Relaxed structures: In0.625Ga0.375As/Al0.3125Ga0.6875As on In0.375Al0.625As(001)

Each layer is strained to the substrate's lattice, and an alloy is one quasirandom cell.

Bulk Al0.3125Ga0.6875As, strained in its (001) plane (5 Al, 16 As and 11 Ga atoms), relaxed in r2SCAN+rVV10:
32
Lattice="8.235 0 0 0 8.235 0 0 0 10.9987" pbc="T T T"
Al 4.12 0 0.691
Al 8.233 0 0.687
Ga 4.119 4.119 0.687
Al 8.232 4.118 0.684
As 2.059 0 2.056
As 6.177 0 2.06
As 2.057 4.118 2.059
As 6.177 4.117 2.063
Ga 2.06 2.059 3.439
Al 6.175 2.058 3.436
Ga 2.06 6.177 3.438
Ga 6.175 6.176 3.438
As 4.118 2.059 4.811
As 8.234 2.06 4.809
As -0.001 6.175 4.812
As 4.119 6.176 4.813
Ga 0.003 -0.001 6.187
Ga 4.115 -0.001 6.186
Ga 0.003 4.118 6.187
Ga 4.115 4.118 6.187
As 2.06 0 7.565
As 6.175 -0.001 7.56
As 2.059 4.118 7.564
As 6.176 4.118 7.559
Al 2.058 2.06 8.936
Ga 6.176 2.06 8.936
Ga 2.059 6.175 8.934
Ga 6.177 6.175 8.936
As 0.001 2.058 10.315
As 4.116 2.058 10.312
As 0.001 6.177 10.316
As 4.117 6.178 10.314

A superlattice of the two layers (9 Al, 48 As, 22 Ga and 17 In atoms), relaxed in r2SCAN:
96
Lattice="8.235 0 0 0 8.235 0 0 0 34.5862" pbc="T T T"
Ga 4.111 4.118 0.732
In 0.007 0.002 0.782
In 4.109 0.003 0.783
In 0.008 4.116 0.778
As 2.179 4.119 2.236
As 6.057 4.118 2.202
As 6.176 0.001 2.344
As 2.057 0.001 2.375
In 6.134 6.132 3.85
In 2.105 2.103 3.893
In 6.134 2.104 3.851
In 2.104 6.133 3.893
As 8.213 2.17 5.401
As 8.213 6.065 5.401
As 4.145 2.059 5.523
As 4.145 6.177 5.523
Ga 4.161 0 6.885
In 8.188 0 6.863
Ga 4.15 4.118 6.872
Ga 8.188 4.118 6.86
As 2.051 4.118 8.142
As 2.161 0 8.251
As 6.167 4.118 8.316
As 6.07 0 8.426
In 2.093 2.098 9.762
Ga 6.133 2.096 9.76
In 2.093 6.137 9.762
Ga 6.133 6.139 9.76
As 8.133 2.06 11.16
As 8.133 6.175 11.16
As 4.214 2.168 11.287
As 4.214 6.067 11.287
In 8.191 0 12.741
In 8.204 4.117 12.744
In 4.156 0 12.752
Ga 4.17 4.117 12.767
As 2.16 4.117 14.182
As 2.053 0 14.277
As 6.092 4.117 14.272
As 6.177 0 14.366
In 2.08 2.086 15.83
In 2.081 6.149 15.828
In 6.162 2.086 15.891
In 6.162 6.149 15.891
As 0.02 2.077 17.443
As 0.022 6.158 17.441
As 4.103 2.062 17.479
As 4.102 6.172 17.477
Al 0.009 4.119 18.802
Ga 4.111 4.118 18.831
Al 0.01 8.233 18.777
Al 4.112 8.233 18.814
As 2.052 0 20.167
As 6.188 0.001 20.153
As 2.053 4.117 20.188
As 6.187 4.115 20.175
Ga 2.058 2.056 21.549
Al 6.18 2.054 21.534
Ga 2.058 6.179 21.547
Ga 6.181 6.178 21.535
As 4.123 2.056 22.901
As 8.232 2.058 22.906
As 4.123 6.178 22.904
As 8.233 6.177 22.91
Ga 0.002 -0.001 24.273
Ga 0.002 4.118 24.271
Ga 4.118 4.118 24.269
Ga 4.118 8.234 24.271
As 2.061 0 25.639
As 6.177 -0.001 25.636
As 2.059 4.117 25.64
As 6.179 4.117 25.637
Al 2.057 2.058 27.002
Ga 6.178 2.057 27.002
Ga 2.058 6.177 26.999
Ga 6.179 6.177 27.002
As 0.002 2.05 28.377
As 4.117 2.055 28.361
As 0.002 6.184 28.379
As 4.117 6.179 28.364
Al 4.123 0 29.729
Ga 4.121 4.118 29.719
Al 8.23 4.118 29.719
Al 8.232 -0.001 29.757
As 2.078 0 31.101
As 6.16 0.001 31.113
As 2.059 4.117 31.072
As 6.176 4.116 31.083
Ga 2.078 2.074 32.459
Al 6.158 2.073 32.469
Ga 2.078 6.161 32.457
Ga 6.159 6.161 32.466
As 0.003 2.059 33.775
As 0.006 6.176 33.781
As 4.115 2.143 33.854
As 4.113 6.095 33.858
